Relaxed crystal structures

Sc2Ti3Si4 (P41212), relaxed in r2SCAN:
{"group": "P4_12_12", "cell": {"a": 6.863, "c": 12.555}, "sites": [["Ti", "4a", 0.1725, 0.1725, 0], ["Sc", "8b", -0.0011, 0.3423, 0.2165], ["Ti", "8b", 0.006, 0.8516, 0.1249], ["Si", "8b", 0.0468, 0.2965, 0.8139], ["Si", "8b", 0.1379, 0.7954, 0.9298]]}

Zr2Ti3Si4 (Pnma), relaxed in r2SCAN:
{"group": "Pnma", "cell": {"a": 6.651, "b": 12.919, "c": 6.798}, "sites": [["Zr", "8d", 0.0009, 0.0965, 0.8261], ["Ti", "8d", 0.1613, 0.1258, 0.3268], ["Ti", "4c", 0.335, 0.25, 0.0044], ["Si", "8d", 0.168, 0.9607, 0.5379], ["Si", "4c", 0.2026, 0.25, 0.6316], ["Si", "4c", 0.9596, 0.25, 0.1201]]}

Ti4MoSi4 (P41212), relaxed in r2SCAN:
{"group": "P4_12_12", "cell": {"a": 6.632, "c": 12.136}, "sites": [["Mo", "4a", 0.1708, 0.1708, 0], ["Ti", "8b", 0.0012, 0.3395, 0.2217], ["Ti", "8b", 0.0049, 0.8511, 0.1218], ["Si", "8b", 0.0434, 0.303, 0.8141], ["Si", "8b", 0.1405, 0.7926, 0.9231]]}

Zr3Ti7Si6 (P-62m), relaxed in r2SCAN:
{"group": "P-62m", "cell": {"a": 7.634, "c": 5.223}, "sites": [["Zr", "3f", 0.2468, 0, 0], ["Ti", "3g", 0.7413, 0, 0.5], ["Ti", "4h", "1/3", "2/3", 0.2529], ["Si", "3f", 0.6005, 0, 0], ["Si", "3g", 0.3912, 0, 0.5]]}

Ti5Si3 (P63/mcm), relaxed in PBEsol:
{"group": "P6_3/mcm", "cell": {"a": 7.404, "c": 5.068}, "sites": [["Ti", "6g", 0.2496, 0, 0.25], ["Ti", "4d", "1/3", "2/3", 0], ["Si", "6g", 0.6076, 0, 0.25]]}

TiVSi (P-62m), relaxed in PBEsol:
{"group": "P-62m", "cell": {"a": 6.637, "c": 3.326}, "sites": [["Ti", "3g", 0.5997, 0, 0.5], ["V", "3f", 0.2594, 0, 0], ["Si", "2c", "1/3", "2/3", 0], ["Si", "1b", 0, 0, 0.5]]}

Ti2VSi2 (P4/mbm), relaxed in PBEsol:
{"group": "P4/mbm", "cell": {"a": 6.427, "c": 3.432}, "sites": [["V", "2a", 0, 0, 0], ["Ti", "4h", 0.1718, 0.6718, 0.5], ["Si", "4g", 0.3699, 0.8699, 0]]}

Ti3Cr2Si3 (P63/mcm), relaxed in r2SCAN:
{"group": "P6_3/mcm", "cell": {"a": 7.237, "c": 4.824}, "sites": [["Ti", "6g", 0.2423, 0, 0.25], ["Cr", "4d", "1/3", "2/3", 0], ["Si", "6g", 0.5965, 0, 0.25]]}
